Relaxed structures from a DFT study of one Sb atom on free-standing monolayer 1H-WS2 with a vacancy of one W and all its six S neighbours

They can include metastable forms and reference structures, such as a clean host or a free molecule. Learned potentials proposed many of the starting structures, and made any amorphous part.

A slab (S48SbW26, net moment 1 μB), relaxed in r2SCAN+rVV10:
75
Lattice="14.2655 8.2362 0 -14.2655 8.2362 0 0 0 17" pbc="T T F"
S 2.998 1.733 6.948
S 1.537 4.449 6.946
S -4.732 4.532 6.949
S -1.549 4.454 6.945
S 4.729 4.539 6.946
S 7.938 4.584 6.943
S -9.644 7.346 6.946
S -6.368 7.324 6.948
S -3.163 7.3 6.948
S -0.003 7.302 6.944
S 3.157 7.297 6.948
S 6.365 7.325 6.947
S 9.637 7.342 6.944
S 11.293 9.95 6.943
S -7.972 10.064 6.946
S -4.741 10.089 6.947
S -1.563 10.112 6.947
S 1.557 10.111 6.949
S 4.739 10.085 6.948
S 7.974 10.065 6.947
S 6.321 12.821 6.944
S -3.089 12.914 6.944
S 3.081 12.906 6.946
S -0.004 13.042 6.943
W 1.409 2.645 8.5
W -1.405 2.652 8.5
W 4.686 2.707 8.5
W -3.144 5.44 8.5
W -0.005 5.435 8.5
W 3.138 5.437 8.5
W -6.341 5.48 8.5
W 6.338 5.482 8.5
W 9.553 5.517 8.5
W -11.27 8.137 8.5
W 11.275 8.108 8.5
W -7.988 8.237 8.5
W -4.758 8.238 8.5
W -1.58 8.244 8.5
W 1.574 8.243 8.5
W 4.754 8.235 8.5
W 7.986 8.237 8.5
Sb 14.228 8.221 8.5
W 9.588 10.933 8.5
W -6.35 10.986 8.5
W -3.14 11.037 8.5
W 3.138 11.032 8.5
W 6.348 10.985 8.5
W -0.005 11.075 8.5
W 4.704 13.753 8.5
W -1.607 13.949 8.5
W 1.593 13.931 8.5
S 2.999 1.733 10.052
S 1.537 4.449 10.054
S -4.732 4.532 10.051
S -1.549 4.454 10.055
S 4.729 4.539 10.054
S 7.938 4.584 10.057
S -9.644 7.346 10.054
S -6.368 7.324 10.052
S -3.163 7.3 10.052
S -0.003 7.302 10.056
S 3.157 7.297 10.052
S 6.365 7.325 10.052
S 9.637 7.342 10.057
S 11.292 9.95 10.057
S -7.972 10.064 10.054
S -4.741 10.088 10.052
S -1.563 10.111 10.053
S 1.557 10.11 10.051
S 4.739 10.085 10.052
S 7.974 10.065 10.053
S 6.321 12.82 10.056
S -3.089 12.914 10.056
S 3.081 12.906 10.054
S -0.004 13.041 10.057

A slab (S48SbW26, net moment 1 μB), relaxed in r2SCAN+rVV10:
75
Lattice="14.2655 8.2362 0 -14.2655 8.2362 0 0 0 17" pbc="T T F"
S -2.968 1.713 6.941
S 2.986 1.724 6.947
S 1.534 4.447 6.945
S -4.73 4.532 6.948
S -1.546 4.455 6.944
S 4.728 4.535 6.946
S -7.941 4.585 6.944
S 7.94 4.587 6.944
S -9.634 7.347 6.946
S -6.363 7.325 6.948
S -3.161 7.299 6.947
S -0.002 7.303 6.944
S 3.157 7.294 6.948
S 6.363 7.324 6.947
S 9.634 7.347 6.944
S -7.973 10.066 6.948
S -4.738 10.092 6.948
S -1.564 10.11 6.946
S 1.561 10.108 6.948
S 4.74 10.084 6.948
S 7.976 10.066 6.948
S -3.084 12.921 6.945
S 3.085 12.906 6.946
S 0 13.023 6.947
Sb -0.056 0.033 8.5
W 1.39 2.642 8.5
W -4.674 2.698 8.5
W -1.393 2.654 8.5
W 4.68 2.706 8.5
W -3.142 5.439 8.5
W -0.004 5.436 8.5
W 3.137 5.433 8.5
W -9.557 5.518 8.5
W -6.338 5.481 8.5
W 6.337 5.481 8.5
W 9.555 5.521 8.5
W -11.259 8.134 8.5
W 11.27 8.116 8.5
W -7.983 8.237 8.5
W -4.754 8.239 8.5
W -1.578 8.244 8.5
W 1.575 8.241 8.5
W 4.753 8.234 8.5
W 7.984 8.237 8.5
W -6.349 10.988 8.5
W -3.137 11.039 8.5
W 3.14 11.031 8.5
W 6.35 10.985 8.5
W -0.003 11.066 8.5
W -1.593 13.948 8.5
W 1.591 13.92 8.5
S -2.968 1.713 10.059
S 2.986 1.724 10.053
S 1.534 4.447 10.055
S -4.73 4.532 10.052
S -1.546 4.455 10.056
S 4.728 4.535 10.054
S -7.941 4.585 10.056
S 7.94 4.587 10.056
S -9.634 7.347 10.054
S -6.363 7.325 10.052
S -3.161 7.299 10.053
S -0.002 7.303 10.056
S 3.157 7.294 10.052
S 6.363 7.324 10.053
S 9.634 7.347 10.056
S -7.973 10.066 10.052
S -4.738 10.092 10.052
S -1.564 10.11 10.054
S 1.561 10.108 10.052
S 4.74 10.084 10.052
S 7.976 10.066 10.052
S -3.084 12.921 10.055
S 3.085 12.906 10.054
S 0 13.023 10.053
